Relaxed structures: CsHI2

A uniaxial stress strained CsHI2 along [100]. Positive strain is tensile. Indices refer to the conventional cell of the ordered crystal (I4/mcm). The atoms and the rest of the lattice relaxed, so that the only stress is the imposed one.

CsHI2 (I4/mcm), relaxed in PBEsol (our DFT code):
{"group": "I4/mcm", "cell": {"a": 8.179, "c": 9.704}, "sites": [["Cs", "4a", 0, 0, 0.25], ["H", "4d", 0, 0.5, 0], ["I", "8h", 0.1655, 0.3345, 0]]}

CsHI2 (I4/mcm), relaxed in LDA (VASP):
{"group": "I4/mcm", "cell": {"a": 8.012, "c": 9.359}, "sites": [["Cs", "4a", 0, 0, 0.25], ["H", "4d", 0, 0.5, 0], ["I", "8h", 0.1685, 0.3315, 0]]}

CsHI2 (I4/mcm), relaxed in r2SCAN+SOC (our DFT code):
{"group": "I4/mcm", "cell": {"a": 8.393, "c": 9.748}, "sites": [["Cs", "4a", 0, 0, 0.25], ["H", "4d", 0, 0.5, 0], ["I", "8h", 0.1615, 0.3385, 0]]}

CsHI2 (I4/mcm), relaxed in OFR2 (VASP):
{"group": "I4/mcm", "cell": {"a": 8.213, "c": 9.52}, "sites": [["Cs", "4a", 0, 0, 0.25], ["H", "4d", 0, 0.5, 0], ["I", "8h", 0.1643, 0.3357, 0]]}

CsHI2 (I4/mcm), -0.5% uniaxial strain along [100], relaxed in HSE06 (our DFT code):
{"group": "Ibam", "cell": {"a": 8.386, "b": 8.447, "c": 9.949}, "sites": [["Cs", "4a", 0, 0, 0.25], ["H", "4d", 0, 0.5, 0], ["I", "8j", 0.1603, 0.3396, 0]]}

CsHI2 (I4/mcm), -0.5% uniaxial strain along [100], relaxed in PBEsol (our DFT code):
{"group": "Ibam", "cell": {"a": 8.138, "b": 8.195, "c": 9.72}, "sites": [["Cs", "4a", 0, 0, 0.25], ["H", "4d", 0, 0.5, 0], ["I", "8j", 0.1656, 0.3342, 0]]}

CsHI2 (I4/mcm), -0.5% uniaxial strain along [100], relaxed in r2SCAN (our DFT code):
{"group": "Ibam", "cell": {"a": 8.351, "b": 8.409, "c": 9.764}, "sites": [["Cs", "4a", 0, 0, 0.25], ["H", "4d", 0, 0.5, 0], ["I", "8j", 0.1614, 0.3383, 0]]}

CsHI2 (I4/mcm), -0.5% uniaxial strain along [100], relaxed in LDA (VASP):
{"group": "Ibam", "cell": {"a": 7.972, "b": 8.025, "c": 9.381}, "sites": [["Cs", "4a", 0, 0, 0.25], ["H", "4d", 0, 0.5, 0], ["I", "8j", 0.1686, 0.331, 0]]}

CsHI2 (I4/mcm), -0.5% uniaxial strain along [100], relaxed in r2SCAN+SOC (our DFT code):
{"group": "Ibam", "cell": {"a": 8.351, "b": 8.409, "c": 9.765}, "sites": [["Cs", "4a", 0, 0, 0.25], ["H", "4d", 0, 0.5, 0], ["I", "8j", 0.1616, 0.3381, 0]]}

CsHI2 (I4/mcm), -1% uniaxial strain along [100], relaxed in HSE06 (our DFT code):
{"group": "Ibam", "cell": {"a": 8.344, "b": 8.466, "c": 9.962}, "sites": [["Cs", "4a", 0, 0, 0.25], ["H", "4d", 0, 0.5, 0], ["I", "8j", 0.1605, 0.3394, 0]]}

CsHI2 (I4/mcm), -1% uniaxial strain along [100], relaxed in PBEsol (our DFT code):
{"group": "Ibam", "cell": {"a": 8.097, "b": 8.211, "c": 9.736}, "sites": [["Cs", "4a", 0, 0, 0.25], ["H", "4d", 0, 0.5, 0], ["I", "8j", 0.1657, 0.3338, 0]]}

CsHI2 (I4/mcm), -1% uniaxial strain along [100], relaxed in r2SCAN (our DFT code):
{"group": "Ibam", "cell": {"a": 8.309, "b": 8.426, "c": 9.782}, "sites": [["Cs", "4a", 0, 0, 0.25], ["H", "4d", 0, 0.5, 0], ["I", "8j", 0.1615, 0.3379, 0]]}

CsHI2 (I4/mcm), -1% uniaxial strain along [100], relaxed in LDA (VASP):
{"group": "Ibam", "cell": {"a": 7.931, "b": 8.04, "c": 9.403}, "sites": [["Cs", "4a", 0, 0, 0.25], ["H", "4d", 0, 0.5, 0], ["I", "8j", 0.1686, 0.3305, 0]]}

CsHI2 (I4/mcm), -1% uniaxial strain along [100], relaxed in r2SCAN+SOC (our DFT code):
{"group": "Ibam", "cell": {"a": 8.309, "b": 8.426, "c": 9.783}, "sites": [["Cs", "4a", 0, 0, 0.25], ["H", "4d", 0, 0.5, 0], ["I", "8j", 0.1616, 0.3378, 0]]}

CsHI2 (I4/mcm), -1.5% uniaxial strain along [100], relaxed in HSE06 (our DFT code):
{"group": "Ibam", "cell": {"a": 8.301, "b": 8.485, "c": 9.975}, "sites": [["Cs", "4a", 0, 0, 0.25], ["H", "4d", 0, 0.5, 0], ["I", "8j", 0.1607, 0.3392, 0]]}

CsHI2 (I4/mcm), -1.5% uniaxial strain along [100], relaxed in PBEsol (our DFT code):
{"group": "Ibam", "cell": {"a": 8.056, "b": 8.228, "c": 9.754}, "sites": [["Cs", "4a", 0, 0, 0.25], ["H", "4d", 0, 0.5, 0], ["I", "8j", 0.1658, 0.3335, 0]]}

CsHI2 (I4/mcm), -1.5% uniaxial strain along [100], relaxed in r2SCAN (our DFT code):
{"group": "Ibam", "cell": {"a": 8.267, "b": 8.442, "c": 9.801}, "sites": [["Cs", "4a", 0, 0, 0.25], ["H", "4d", 0, 0.5, 0], ["I", "8j", 0.1616, 0.3376, 0]]}

CsHI2 (I4/mcm), -1.5% uniaxial strain along [100], relaxed in LDA (VASP):
{"group": "Ibam", "cell": {"a": 7.891, "b": 8.055, "c": 9.425}, "sites": [["Cs", "4a", 0, 0, 0.25], ["H", "4d", 0, 0.5, 0], ["I", "8j", 0.1687, 0.3301, 0]]}

CsHI2 (I4/mcm), -1.5% uniaxial strain along [100], relaxed in r2SCAN+SOC (our DFT code):
{"group": "Ibam", "cell": {"a": 8.267, "b": 8.443, "c": 9.801}, "sites": [["Cs", "4a", 0, 0, 0.25], ["H", "4d", 0, 0.5, 0], ["I", "8j", 0.1617, 0.3374, 0]]}

CsHI2 (I4/mcm), -1.5% uniaxial strain along [100], other dimensions held, relaxed in HSE06 (our DFT code):
{"group": "Ibam", "cell": {"a": 8.301, "b": 8.428, "c": 9.936}, "sites": [["Cs", "4a", 0, 0, 0.25], ["H", "4d", 0, 0.5, 0], ["I", "8j", 0.1611, 0.3387, 0]]}

CsHI2 (I4/mcm), -1.5% uniaxial strain along [100], other dimensions held, relaxed in PBEsol (our DFT code):
{"group": "Ibam", "cell": {"a": 8.056, "b": 8.179, "c": 9.704}, "sites": [["Cs", "4a", 0, 0, 0.25], ["H", "4d", 0, 0.5, 0], ["I", "8j", 0.1663, 0.3331, 0]]}

CsHI2 (I4/mcm), -1.5% uniaxial strain along [100], other dimensions held, relaxed in r2SCAN (our DFT code):
{"group": "Ibam", "cell": {"a": 8.267, "b": 8.393, "c": 9.748}, "sites": [["Cs", "4a", 0, 0, 0.25], ["H", "4d", 0, 0.5, 0], ["I", "8j", 0.162, 0.3373, 0]]}

CsHI2 (I4/mcm), -1.5% uniaxial strain along [100], other dimensions held, relaxed in LDA (VASP):
{"group": "Ibam", "cell": {"a": 7.891, "b": 8.012, "c": 9.359}, "sites": [["Cs", "4a", 0, 0, 0.25], ["H", "4d", 0, 0.5, 0], ["I", "8j", 0.169, 0.3298, 0]]}

CsHI2 (I4/mcm), -1.5% uniaxial strain along [100], other dimensions held, relaxed in r2SCAN+SOC (our DFT code):
{"group": "Ibam", "cell": {"a": 8.267, "b": 8.393, "c": 9.748}, "sites": [["Cs", "4a", 0, 0, 0.25], ["H", "4d", 0, 0.5, 0], ["I", "8j", 0.1622, 0.3371, 0]]}
